Relaxed surfaces of Mg4PdGa (F-43m)

Miller indices refer to the conventional cell with roughly a = 12.2 Å. A slab's termination, or an adsorbate's site, needn't be the most stable one. Unless it was free, the lattice is the bulk crystal's, which may come from another functional.

A (111) slab (8 Ga, 32 Mg and 8 Pd atoms), relaxed in r2SCAN with the first 20 atoms held:
48
Lattice="8.6631 0 0 -4.3315 7.5024 0 0 0 27.7922" pbc="T T F"
Mg 0 1.911 11.531
Mg -2.677 6.547 11.531
Mg 2.677 6.547 11.531
Pd 2.647 1.528 11.802
Pd 6.016 1.528 11.802
Pd 4.332 4.446 11.802
Mg -1.727 4.005 13.241
Mg 1.727 4.005 13.241
Mg 0 6.995 13.241
Mg 4.332 2.501 13.559
Mg 1.655 0.955 14.233
Mg 7.008 0.955 14.233
Mg 4.332 5.592 14.233
Ga 4.332 0.811 15.821
Ga 2.868 3.346 15.821
Ga 5.795 3.346 15.821
Pd 0 0 16.124
Mg 0 3.008 16.06
Mg -1.727 5.999 16.06
Mg 1.727 5.999 16.06
Mg 4.332 0.517 7.355
Mg 2.613 3.493 7.355
Mg 6.05 3.493 7.355
Ga 0 3.359 8.534
Ga -1.422 5.823 8.534
Ga 1.422 5.823 8.534
Pd 4.332 2.501 9.017
Mg 1.677 0.968 9.051
Mg 6.986 0.968 9.051
Mg 4.332 5.566 9.051
Mg 4.332 0.174 10.313
Mg 2.317 3.664 10.313
Mg 6.346 3.664 10.313
Ga 0 5.002 10.957
Mg 1.968 1.136 17.377
Mg 6.695 1.136 17.377
Mg 4.332 5.229 17.377
Ga 4.332 2.501 18.061
Mg -1.606 4.074 18.68
Mg 1.606 4.074 18.68
Mg 0 6.857 18.68
Pd 0 1.873 18.973
Pd -2.71 6.566 18.973
Pd 2.71 6.566 18.973
Mg 2.611 1.508 20.202
Mg 6.052 1.508 20.202
Mg 4.332 4.487 20.202
Mg 0 0 20.778

A (111) slab (8 Ga, 32 Mg and 8 Pd atoms), relaxed in r2SCAN with the first 17 atoms held:
48
Lattice="8.6631 0 0 -4.3315 7.5024 0 0 0 26.8786" pbc="T T F"
Mg -1.727 4.005 11.653
Mg 1.727 4.005 11.653
Mg 0 6.995 11.653
Mg 4.332 2.501 11.971
Mg 1.655 0.955 12.645
Mg 7.008 0.955 12.645
Mg 4.332 5.592 12.645
Ga 4.332 0.811 14.233
Ga 2.868 3.346 14.233
Ga 5.795 3.346 14.233
Pd 0 0 14.536
Mg 0 3.008 14.472
Mg -1.727 5.999 14.472
Mg 1.727 5.999 14.472
Mg 1.996 1.153 15.784
Mg 6.667 1.153 15.784
Mg 4.332 5.197 15.784
Ga 0 3.435 7.071
Ga -1.357 5.785 7.071
Ga 1.357 5.785 7.071
Mg 1.722 0.994 7.483
Mg 6.942 0.994 7.483
Mg 4.332 5.515 7.483
Pd 4.332 2.501 7.993
Mg 4.332 0.083 8.694
Mg 2.238 3.71 8.694
Mg 6.425 3.71 8.694
Ga 0 5.002 9.569
Mg 0 1.92 10.001
Mg -2.669 6.542 10.001
Mg 2.669 6.542 10.001
Pd 2.637 1.523 10.176
Pd 6.026 1.523 10.176
Pd 4.332 4.457 10.176
Ga 4.332 2.501 16.6
Mg -1.67 4.037 16.983
Mg 1.67 4.037 16.983
Mg 0 6.93 16.983
Pd 0 1.876 17.38
Pd -2.707 6.564 17.38
Pd 2.707 6.564 17.38
Mg 2.621 1.513 18.695
Mg 6.042 1.513 18.695
Mg 4.332 4.476 18.695
Mg 0 0 19.258
Mg 0 3.241 19.598
Mg -1.524 5.882 19.598
Mg 1.524 5.882 19.598

A (100) slab (8 Ga, 32 Mg and 8 Pd atoms), relaxed in r2SCAN with the first 17 atoms held:
48
Lattice="8.6631 0 0 0 8.6631 0 0 0 25.8487" pbc="T T F"
Mg 4.332 0 10.844
Ga 4.332 2.868 11.258
Ga 4.332 5.795 11.258
Mg 1.996 4.332 11.874
Mg 6.667 4.332 11.874
Pd 0 2.647 12.095
Pd 0 6.016 12.095
Mg 0 0 12.563
Mg 2.605 1.727 13.286
Mg 6.058 1.727 13.286
Mg 2.605 6.936 13.286
Mg 6.058 6.936 13.286
Mg 4.332 4.332 14.008
Pd 1.684 4.332 14.477
Pd 6.979 4.332 14.477
Mg 0 2.335 14.697
Mg 0 6.328 14.697
Mg 1.545 2.531 7.401
Mg 7.118 2.531 7.401
Mg 1.545 6.132 7.401
Mg 7.118 6.132 7.401
Mg 0 0 7.973
Pd 2.555 0 8.376
Pd 6.108 0 8.376
Mg 4.332 1.923 8.4
Mg 4.332 6.74 8.4
Ga 2.964 4.332 9.157
Ga 5.699 4.332 9.157
Mg 0 4.332 9.666
Mg 1.685 1.635 10.299
Mg 6.978 1.635 10.299
Mg 1.685 7.028 10.299
Mg 6.978 7.028 10.299
Ga 1.413 0 15.397
Ga 7.25 0 15.397
Mg 4.332 0 15.773
Mg 2.6 2.619 16.342
Mg 6.063 2.619 16.342
Mg 2.6 6.044 16.342
Mg 6.063 6.044 16.342
Mg 0 4.332 16.88
Ga 0 1.447 17.423
Ga 0 7.216 17.423
Pd 4.332 1.587 17.99
Pd 4.332 7.076 17.99
Mg 2.273 0 18.272
Mg 6.39 0 18.272
Mg 4.332 4.332 18.278

A (110) slab (12 Ga, 48 Mg and 12 Pd atoms), relaxed in r2SCAN with the first 24 atoms held:
72
Lattice="8.6631 0 0 0 12.2514 0 0 0 25.8511" pbc="T T F"
Ga 4.332 11.217 11.492
Mg 2.677 6.126 11.683
Mg 5.986 6.126 11.683
Pd 0 10.38 11.712
Mg 1.727 3.063 11.755
Mg 6.936 3.063 11.755
Mg 0 7.777 12.024
Mg 4.332 1.651 12.363
Mg 2.605 9.189 12.633
Mg 6.058 9.189 12.633
Mg 1.655 0 12.705
Mg 7.008 0 12.705
Pd 4.332 4.254 12.675
Ga 0 5.091 12.896
Pd 2.647 1.872 14.36
Pd 6.016 1.872 14.36
Mg 0 2.34 14.36
Mg 2.335 4.474 14.36
Mg 6.328 4.474 14.36
Mg 4.332 6.747 14.36
Ga 1.464 7.161 14.36
Ga 7.2 7.161 14.36
Mg 0 9.911 14.36
Mg 4.332 11.63 14.36
Mg 4.332 1.594 7.279
Ga 0 5.039 7.327
Mg 1.616 12.2 7.484
Mg 7.047 12.2 7.484
Pd 4.332 4.178 7.576
Mg 2.53 9.236 7.599
Mg 6.133 9.236 7.599
Mg 0 7.678 7.769
Mg 1.741 3.095 8.192
Mg 6.922 3.095 8.192
Ga 4.332 11.271 8.287
Mg 2.651 6.076 8.352
Mg 6.012 6.076 8.352
Pd 0 10.253 8.397
Ga 2.947 1.062 9.888
Ga 5.717 1.062 9.888
Pd 1.617 8 9.927
Pd 7.046 8 9.927
Mg 4.332 8.446 10.028
Mg 0 0.669 10.075
Mg 4.332 3.729 10.057
Mg 0 5.505 10.075
Mg 2.025 10.642 10.079
Mg 6.638 10.642 10.079
Ga 0 5.091 15.805
Mg 1.678 12.228 16.015
Mg 6.985 12.228 16.015
Pd 4.332 4.204 16.066
Mg 2.626 9.231 16.162
Mg 6.038 9.231 16.162
Mg 4.332 1.558 16.358
Mg 0 7.836 16.554
Mg 1.727 3.011 16.95
Mg 6.937 3.011 16.95
Mg 2.701 6.099 17.07
Mg 5.963 6.099 17.07
Pd 0 10.417 17.096
Ga 4.332 11.223 17.421
Mg 0 0.767 18.5
Pd 1.627 8.056 18.487
Pd 7.036 8.056 18.487
Mg 4.332 3.501 18.587
Mg 0 5.819 18.681
Mg 4.332 8.419 18.674
Ga 2.938 0.984 18.836
Ga 5.725 0.984 18.836
Mg 1.923 10.638 18.916
Mg 6.74 10.638 18.916

A (311) slab (12 Ga, 48 Mg and 12 Pd atoms), relaxed in r2SCAN with the first 30 atoms held:
72
Lattice="8.6631 0 0 -4.3315 14.3661 0 0 0 25.2606" pbc="T T F"
Pd 4.332 11.173 10.713
Mg 0 14.101 10.71
Mg 1.655 1.497 10.854
Mg 7.008 1.497 10.854
Ga 2.868 4.359 11.059
Ga 5.795 4.359 11.059
Mg 0 4.183 11.434
Mg 4.332 6.734 11.497
Mg 0 8.834 11.726
Pd 2.647 8.634 12.149
Pd 6.016 8.634 12.149
Mg -1.727 11.498 12.183
Mg 1.727 11.498 12.183
Ga 4.332 2.153 12.307
Mg 4.332 13.368 12.265
Pd 0 1.596 12.97
Mg -1.655 6.339 13.137
Mg 1.655 6.339 13.137
Mg 4.332 10.346 13.2
Mg 1.996 3.214 13.489
Mg 6.667 3.214 13.489
Ga 4.332 4.801 13.555
Mg 2.605 0.256 13.655
Mg 6.058 0.256 13.655
Pd 0 4.643 14.407
Mg 4.332 7.571 14.404
Mg -1.655 9.333 14.548
Mg 1.655 9.333 14.548
Ga -2.868 12.195 14.753
Ga 2.868 12.195 14.753
Mg 2.563 8.19 7.325
Mg 6.097 8.194 7.325
Ga -1.36 10.854 7.315
Ga 1.351 10.851 7.312
Mg -0.002 13.35 7.635
Mg 4.332 10.711 7.838
Mg 0.001 0.889 8.154
Ga -0.001 8.709 8.446
Mg 1.593 3.574 8.538
Mg 7.072 3.569 8.539
Pd 2.635 0.824 8.572
Pd 6.029 0.823 8.57
Mg 4.329 5.545 8.628
Pd 4.331 8.116 9.224
Mg 4.333 2.585 9.36
Mg -2.636 12.843 9.394
Mg 2.636 12.842 9.393
Mg -2.303 9.751 9.838
Mg 2.302 9.751 9.837
Ga -0.001 11.305 9.796
Mg -1.664 6.769 9.948
Mg 1.664 6.768 9.95
Mg 0 0.209 15.114
Mg 0 11.971 15.141
Mg 4.333 2.3 15.564
Mg 0.002 6.865 15.824
Pd 1.611 2.185 15.88
Pd 7.057 2.188 15.88
Mg 2.62 4.953 15.873
Mg 6.047 4.951 15.872
Ga 4.335 10 16.097
Pd 0.001 9.371 16.665
Mg -1.683 14.208 16.787
Mg 1.684 14.21 16.786
Mg 0.004 3.955 16.986
Mg 2.488 7.957 17.107
Mg 6.176 7.96 17.105
Ga 4.337 12.636 17.185
Mg -2.041 10.962 17.371
Mg 2.045 10.962 17.369
Pd 0.002 12.442 17.716
Mg 0 1.107 17.815

A (331) slab (16 Ga, 64 Mg and 16 Pd atoms), relaxed in r2SCAN with the first 41 atoms held:
96
Lattice="8.6631 0 0 4.3315 18.8807 0 0 0 25.3304" pbc="T T F"
Ga 2.868 2.001 10.65
Ga 5.795 2.001 10.65
Mg 8.663 1.598 10.745
Mg 7.008 13.533 10.682
Mg 10.318 13.533 10.682
Mg 8.663 9.021 11.046
Mg 2.677 7.336 11.092
Mg 5.986 7.336 11.092
Mg 2.605 10.535 11.315
Mg 6.058 10.535 11.315
Mg 6.328 18.267 11.266
Mg 10.998 18.267 11.266
Mg 8.663 16.19 11.756
Mg 1.727 4.371 11.865
Mg 6.936 4.371 11.865
Pd 6.016 15.734 11.863
Pd 11.31 15.734 11.863
Mg 4.332 13.308 12.435
Ga 4.332 0.322 12.549
Pd 4.332 5.741 12.488
Ga 8.663 6.607 12.511
Mg 4.332 3.137 12.781
Mg 8.663 11.634 12.829
Pd 4.332 18.439 12.956
Mg 1.655 1.608 13.493
Mg 7.008 1.608 13.493
Ga 7.2 8.957 13.46
Ga 10.127 8.957 13.46
Mg 4.332 8.554 13.555
Mg 7.008 14.292 13.903
Mg 10.318 14.292 13.903
Mg 4.332 15.977 13.857
Mg 2.335 6.343 14.077
Mg 6.328 6.343 14.077
Mg 6.936 17.491 14.125
Mg 10.39 17.491 14.125
Mg 8.663 4.265 14.566
Pd 2.647 3.809 14.674
Pd 6.016 3.809 14.674
Mg 2.605 11.327 14.676
Mg 6.058 11.327 14.676
Mg 8.661 8.811 7.253
Mg 4.335 16.315 7.37
Pd 4.333 4.623 7.585
Ga 5.775 13.863 7.813
Ga 11.557 13.87 7.805
Mg 2.738 6.688 7.927
Mg 5.927 6.689 7.923
Mg 4.33 2.042 7.976
Mg 8.664 13.689 8.1
Mg 6.747 11.272 8.239
Mg 10.583 11.273 8.236
Mg 1.687 0.43 8.37
Mg 6.975 0.43 8.369
Mg 1.741 3.707 8.491
Mg 6.925 3.708 8.495
Mg 4.333 9.297 8.89
Pd 6.93 8.78 9.106
Pd 10.396 8.783 9.107
Mg 6.942 16.272 9.099
Mg 10.387 16.271 9.102
Mg 8.666 6.424 9.525
Ga 4.33 12.224 9.526
Pd 4.331 17.675 9.575
Ga 8.661 18.595 9.575
Mg 4.332 15.009 10.013
Mg 4.333 4.606 10.103
Pd 8.667 11.495 10.099
Mg 4.335 1.363 15.202
Ga 8.665 7.293 15.345
Ga 4.331 13.56 15.265
Mg 8.665 10.112 15.431
Pd 8.662 12.75 15.353
Mg 4.333 18.498 15.568
Pd 4.331 6.39 15.791
Mg 8.661 15.665 16.175
Mg 2.761 8.531 16.373
Mg 5.904 8.53 16.374
Ga 5.732 15.932 16.411
Ga 11.595 15.917 16.405
Mg 1.662 2.308 16.726
Mg 7.001 2.309 16.73
Mg 4.332 3.963 16.835
Mg 1.778 5.586 16.833
Mg 6.886 5.589 16.835
Mg 6.807 13.357 17.1
Mg 10.519 13.352 17.1
Pd 7.031 10.748 17.241
Pd 10.298 10.744 17.241
Mg 6.97 18.335 17.345
Mg 10.357 18.335 17.339
Mg 4.331 11.317 17.379
Pd 8.665 0.596 17.839
Ga 4.331 14.249 17.917
Mg 8.664 8.666 17.963
Ga 4.335 1.521 18.071

A (211) slab (20 Ga, 80 Mg and 20 Pd atoms), relaxed in r2SCAN with the first 39 atoms held:
120
Lattice="8.6631 0 0 0 21.2201 0 0 0 26.3171" pbc="T T F"
Mg 0 12.796 11.065
Mg 0 18.042 11.148
Mg 0 9.657 11.459
Pd 4.332 3.831 11.655
Ga 4.332 15.891 11.655
Mg 4.332 20.544 11.655
Mg 0 1.351 12.245
Mg 0 6.715 12.162
Pd 0 15.227 12.21
Pd 2.647 1.081 12.627
Pd 6.016 1.081 12.627
Mg 2.677 8.424 12.61
Mg 5.986 8.424 12.61
Mg 2.605 13.788 12.652
Mg 6.058 13.788 12.652
Mg 1.996 16.73 13.003
Mg 6.667 16.73 13.003
Mg 1.727 3.895 13.159
Mg 6.936 3.895 13.159
Mg 1.655 19.869 13.2
Mg 7.008 19.869 13.2
Ga 1.464 11.208 13.31
Ga 7.2 11.208 13.31
Ga 4.332 18.281 13.345
Mg 4.332 5.722 13.565
Mg 4.332 10.969 13.648
Mg 4.332 2.583 13.96
Ga 0 8.818 14.155
Mg 0 13.47 14.155
Pd 0 17.978 14.155
Pd 4.332 8.154 14.711
Mg 4.332 15.498 14.746
Mg 4.332 20.862 14.662
Mg 1.655 1.351 15.111
Mg 7.008 1.351 15.111
Pd 1.684 15.227 15.128
Pd 6.979 15.227 15.128
Mg 1.727 6.715 15.152
Mg 6.936 6.715 15.152
Mg 0 15.379 7.457
Mg 0 20.526 7.565
Mg 2.587 1.342 7.755
Mg 6.076 1.342 7.755
Mg 2.566 6.719 7.811
Mg 6.097 6.719 7.811
Pd 0 8.303 7.775
Mg 2.121 9.787 7.796
Mg 6.542 9.787 7.796
Pd 2.59 15.24 7.806
Pd 6.073 15.24 7.806
Ga 1.375 4.058 8.21
Ga 7.288 4.058 8.21
Mg 1.641 12.789 8.226
Mg 7.022 12.789 8.226
Mg 1.611 17.947 8.168
Mg 7.052 17.947 8.168
Ga 4.332 11.384 8.321
Mg 4.332 19.88 8.62
Mg 4.332 3.951 8.674
Ga 0 1.787 8.779
Mg 4.332 16.857 8.813
Pd 0 10.868 9.127
Mg 0 6.267 9.229
Mg 4.332 13.866 9.498
Pd 4.332 1.106 9.692
Mg 4.332 8.497 9.767
Pd 1.72 8.188 10.044
Pd 6.943 8.188 10.044
Mg 1.696 15.529 10.186
Mg 6.968 15.529 10.186
Mg 1.695 20.837 10.204
Mg 6.968 20.837 10.204
Mg 2.294 2.59 10.509
Mg 6.369 2.59 10.509
Mg 2.61 10.98 10.612
Mg 6.053 10.98 10.612
Mg 2.672 5.741 10.77
Mg 5.991 5.741 10.77
Ga 2.901 18.265 10.799
Ga 5.762 18.265 10.799
Ga 0 4.081 10.857
Mg 2.338 9.704 15.428
Mg 6.325 9.704 15.428
Mg 2.586 18.045 15.622
Mg 6.077 18.045 15.622
Mg 2.666 12.789 15.706
Mg 5.997 12.789 15.706
Ga 2.93 4.095 15.886
Ga 5.733 4.095 15.886
Ga 0 11.241 15.943
Mg 0 19.871 16.039
Mg 0 3.873 16.154
Mg 0 16.784 16.431
Ga 4.332 1.734 16.711
Mg 4.332 6.416 16.779
Pd 4.332 10.833 16.873
Pd 0 1.092 17.237
Mg 0 13.854 17.201
Mg 0 8.385 17.296
Pd 2.602 8.21 17.455
Pd 6.061 8.21 17.455
Mg 2.612 20.727 17.475
Mg 6.051 20.727 17.475
Mg 2.675 15.608 17.65
Mg 5.988 15.608 17.65
Mg 1.814 10.835 18.102
Mg 6.849 10.835 18.102
Mg 2.053 2.444 18.229
Mg 6.61 2.444 18.229
Mg 1.728 5.791 18.268
Mg 6.935 5.791 18.268
Mg 4.332 12.987 18.324
Mg 4.332 18.233 18.331
Ga 4.332 4.096 18.38
Ga 1.501 18.264 18.42
Ga 7.163 18.264 18.42
Pd 0 3.884 18.759
Mg 4.332 9.189 19.04
Ga 0 16.148 19.132
Mg 0 20.575 19.114
